Relaxed surfaces of Nb3Se6Pb4 (P31m)

Miller indices refer to the conventional cell with roughly a = 6.0 Å, c = 11.1 Å. A slab's termination, or an adsorbate's site, needn't be the most stable one. Unless it was free, the lattice is the bulk crystal's, which may come from another functional.

A (0001) slab (6 Nb, 8 Pb and 12 Se atoms), relaxed in r2SCAN+rVV10 with the first 12 atoms held:
26
Lattice="6.0799 0 0 0 10.5307 0 0 0 25.2634" pbc="T T F"
Se 2.032 0 12.468
Se 5.064 1.76 12.468
Se 2.024 3.506 12.468
Se 5.072 5.265 12.468
Se 2.024 7.025 12.468
Se 5.064 8.771 12.468
Nb 0 0 14.095
Nb 3.04 1.755 14.084
Nb 0 3.51 14.084
Nb 3.04 5.265 14.095
Nb 0 7.02 14.084
Nb 3.04 8.776 14.084
Pb 0.042 0 7.765
Pb 2.475 0 9.603
Pb 4.891 2.086 9.638
Pb 1.936 3.586 9.625
Pb 4.964 5.265 9.59
Pb 1.936 6.945 9.625
Pb 4.891 8.445 9.638
Se 2.028 0 15.738
Se 5.061 1.746 15.745
Se 5.061 8.785 15.745
Se 1.983 3.416 15.754
Se 5.164 5.265 15.76
Se 1.983 7.115 15.754
Pb 3.029 5.265 17.513

A (0001) slab (3 Nb, 4 Pb and 6 Se atoms), relaxed in r2SCAN+rVV10 with the first 6 atoms held:
13
Lattice="6.0799 0 0 -3.04 5.2654 0 0 0 23.0383" pbc="T T F"
Se 2.032 0 10.243
Se -1.016 1.76 10.243
Se 2.024 3.506 10.243
Nb 0 0 11.87
Nb 3.04 1.755 11.858
Nb 0 3.51 11.858
Pb 2.121 0 7.357
Pb -1.061 1.837 7.357
Pb 1.979 3.428 7.357
Se 2.12 0 13.534
Se -1.06 1.836 13.534
Se 1.98 3.429 13.534
Pb 0 0 15.307
